Relaxed point defects in Sr4CaO5 (I4/m)

Each is one defect in a periodic cell, named by the atoms that it adds and removes. Nearby atoms may have rearranged, and its site needn't be the most stable one. Unless it was free, the lattice is the bulk crystal's, which may come from another functional.

One Sr vacancy (Ca8O40Sr31, net moment 1.9 μB), relaxed in r2SCAN:
79
Lattice="-8.0445 8.0445 0 -8.0445 -8.0445 0 24.1334 0 10.2011" pbc="T T T"
Ca -8.033 -8.007 0
O -8.975 -5.811 0
Sr -9.576 -3.255 0
O -7.369 -2.106 0
Sr -12.832 -1.683 0
Sr -4.912 -1.711 0
O -10.406 -0.757 0
O -2.345 -0.778 0
Ca -8.093 0.041 0
O -13.725 0.557 0
O -5.715 0.777 0
Sr -3.265 1.585 0
Sr -11.357 1.658 0
O -8.83 2.353 0
Sr -6.429 3.207 0
O -4.006 4.007 0
O -11.915 4.076 0
Sr -9.632 4.852 0
O -7.275 5.69 0
O -3.27 -6.34 2.541
Sr -0.835 -5.639 2.547
Ca -4.048 -4.02 2.532
Sr -7.23 -2.43 2.501
O -4.794 -1.697 2.542
Sr -2.4 -0.803 2.546
O 0.003 0.008 2.528
Sr 2.379 0.867 2.513
Sr -0.756 2.406 2.511
O -6.354 3.255 2.524
O -1.677 4.785 2.534
Sr -2.401 7.237 2.543
O -1.68 -3.245 2.561
Sr 0.82 -2.37 2.555
O 3.264 -1.704 2.554
O -8.054 0.016 2.582
Sr -5.657 0.784 2.551
O -3.258 1.688 2.556
Ca -3.992 4.012 2.56
O 1.719 3.275 2.748
Sr 1.626 -4.827 5.043
Sr 4.83 -6.417 5.098
O 4.035 -4.018 5.057
Sr 6.428 -3.212 5.092
O 0.764 -2.32 5.097
O 8.809 -2.32 5.104
Sr 3.21 -1.624 5.098
O -2.336 -0.765 5.1
O 5.709 -0.765 5.101
Ca 0 0.004 5.114
Ca 8.044 0.004 5.088
O 2.333 0.762 5.101
O 10.377 0.762 5.1
Sr 4.83 1.628 5.103
O -0.772 2.335 5.101
O 7.273 2.335 5.1
O 4.035 4.026 5.144
Sr 6.428 4.833 5.109
Sr 3.21 6.42 5.103
Sr 1.626 3.218 5.158
O 9.763 3.275 7.453
Ca 12.097 -4.032 7.641
O 6.364 -3.245 7.64
Sr 8.865 -2.37 7.646
O 11.308 -1.704 7.647
O 16.079 0.016 7.619
O 4.787 1.688 7.645
Sr 10.432 -7.261 7.65
O 9.735 -4.79 7.677
O 14.412 -3.26 7.667
Sr 5.645 -0.803 7.655
Sr 13.688 -0.807 7.658
O 8.047 0.008 7.673
Sr 10.423 0.867 7.688
O 12.819 1.705 7.66
Sr 7.289 2.406 7.69
Sr 15.254 2.405 7.654
Ca 12.04 4.024 7.669
Sr 8.859 5.614 7.7
O 11.295 6.348 7.659

One Ca vacancy (Ca7O40Sr32, net moment 1.7 μB), relaxed in r2SCAN:
79
Lattice="-8.0445 8.0445 0 -8.0445 -8.0445 0 24.1334 0 10.2011" pbc="T T T"
O -8.892 -5.438 0
Sr -6.437 -4.889 0
O -4.022 -4.022 0
Sr -9.701 -3.166 0
O -7.298 -2.324 0
Sr -4.878 -1.657 0
Sr -12.933 -1.608 0
O -2.607 -0.847 0
O -10.368 -0.746 0
Ca -8.044 0 0
O -5.72 0.746 0
O -13.482 0.847 0
Sr -3.156 1.608 0
Sr -11.211 1.657 0
O -8.791 2.324 0
Sr -6.388 3.166 0
O -4.022 4.022 0
Sr -9.652 4.889 0
O -7.197 5.438 0
O -1.686 -3.243 2.539
Sr 0.793 -2.358 2.533
O 3.243 -1.686 2.539
Sr -2.358 -0.793 2.533
O -8.044 0 2.515
Sr 2.358 0.793 2.533
O -3.243 1.686 2.539
Sr -0.793 2.358 2.533
O 1.686 3.243 2.539
O -3.247 -6.342 2.566
Sr -0.792 -5.629 2.552
Ca -4.022 -4.022 2.552
Sr -7.253 -2.416 2.552
O -4.798 -1.702 2.566
Sr -5.629 0.792 2.552
O -6.342 3.247 2.566
Ca -4.022 4.022 2.552
O -1.702 4.798 2.566
Sr -2.416 7.253 2.552
O 0 0 2.875
Sr 4.833 -6.418 5.098
Sr 1.626 -4.833 5.103
O 4.022 -4.022 5.101
Sr 6.418 -3.211 5.103
O 0.773 -2.364 5.122
O 8.817 -2.364 5.079
Sr 3.211 -1.626 5.098
O -2.364 -0.773 5.122
O 5.681 -0.773 5.079
Ca 0 0 5.143
Ca 8.044 0 5.058
O 2.364 0.773 5.122
O 10.408 0.773 5.079
Sr 4.833 1.626 5.103
O -0.773 2.364 5.122
O 7.272 2.364 5.079
Sr 1.626 3.211 5.098
O 4.022 4.022 5.101
Sr 6.418 4.833 5.098
Sr 3.211 6.418 5.103
O 8.044 0 7.326
Sr 10.46 -7.253 7.649
O 9.747 -4.798 7.635
Ca 12.067 -4.022 7.649
O 14.387 -3.247 7.635
Sr 13.673 -0.792 7.649
O 12.842 1.702 7.635
Sr 15.297 2.416 7.649
Ca 12.067 4.022 7.649
Sr 8.836 5.629 7.649
O 11.291 6.342 7.635
O 6.359 -3.243 7.662
Sr 8.837 -2.358 7.668
O 11.288 -1.686 7.662
Sr 5.687 -0.793 7.668
O 16.089 0 7.686
Sr 10.402 0.793 7.668
O 4.801 1.686 7.662
Sr 7.252 2.358 7.668
O 9.73 3.243 7.662
